Crystal record: Na3CaLuSe4 (P-43m)

Na3CaLuSe4 was derived from Na3CaYSe4 (P-43m; itself a randomly generated crystal) by replacing Y by Lu.

How was it computed?
VASP relaxed the cell in PBEsol, with PBE PAW potentials (Na_pv, Ca_sv, Se, Lu_3), a 450 eV cutoff, Gaussian smearing of 0.02 eV. That geometry also served for the hybrid HSE06@PBE (GPAW) and rSCAN (GPAW). A copy was also relaxed with the machine-learned potential SevenNet-l3i5.

Computing times, on virtual CPUs of a shared server
Method | k-points | One run
PBEsol (VASP) | 4×4×4 | not given
rSCAN (GPAW) | 4×4×4 | 5.8 min on 2 CPUs
HSE06@PBE (GPAW) | 2×2×2 | 68 s on 2 CPUs
SevenNet-l3i5 | n/a | under 1 s on 1 CPU
One run is the wall time to compute the 9-atom cell from scratch, at fixed geometry with those k-points, plus any analysis of its bands, orbitals and charges, which differs between methods.

Where are the atoms?
data_Na3CaLuSe4
_symmetry_space_group_name_H-M 'P-43m'
_symmetry_Int_Tables_number 215
_cell_length_a 6.428
_cell_length_b 6.428
_cell_length_c 6.428
_cell_angle_alpha 90
_cell_angle_beta 90
_cell_angle_gamma 90
loop_
_atom_site_label
_atom_site_fract_x
_atom_site_fract_y
_atom_site_fract_z
Na1 0 0 0.5
Ca1 0 0 0
Se1 0.2571 0.2571 0.7429
Lu1 0.5 0.5 0.5

Lu has 4 Se at 2.70 Å.

What does the calculation predict?
Property | Method and value
Band gap (eV) | PBEsol gives 2.30, HSE06@PBE gives 3.31, rSCAN gives 2.92
Formation energy (eV/atom) | PBEsol gives −1.195, SevenNet-l3i5 gives −1.250
Volume per atom (Å³) | PBEsol gives 29.51, SevenNet-l3i5 gives 30.67
Mean static permittivity | PBEsol gives 7.5
Bulk modulus (GPa) | PBEsol gives 37, SevenNet-l3i5 gives 31
Harmonic-mean electron mass (m_e) | PBEsol gives 0.307
Harmonic-mean hole mass (m_e) | PBEsol gives 1.09
Mean electronic permittivity | PBEsol gives 4.36

In PBEsol the gap is indirect; the valence edge is mainly Se p; the conduction edge is mainly Se s and Lu s.

What is known of its stability?
At 0 K, PBEsol finds no imaginary vibration at the zone centre.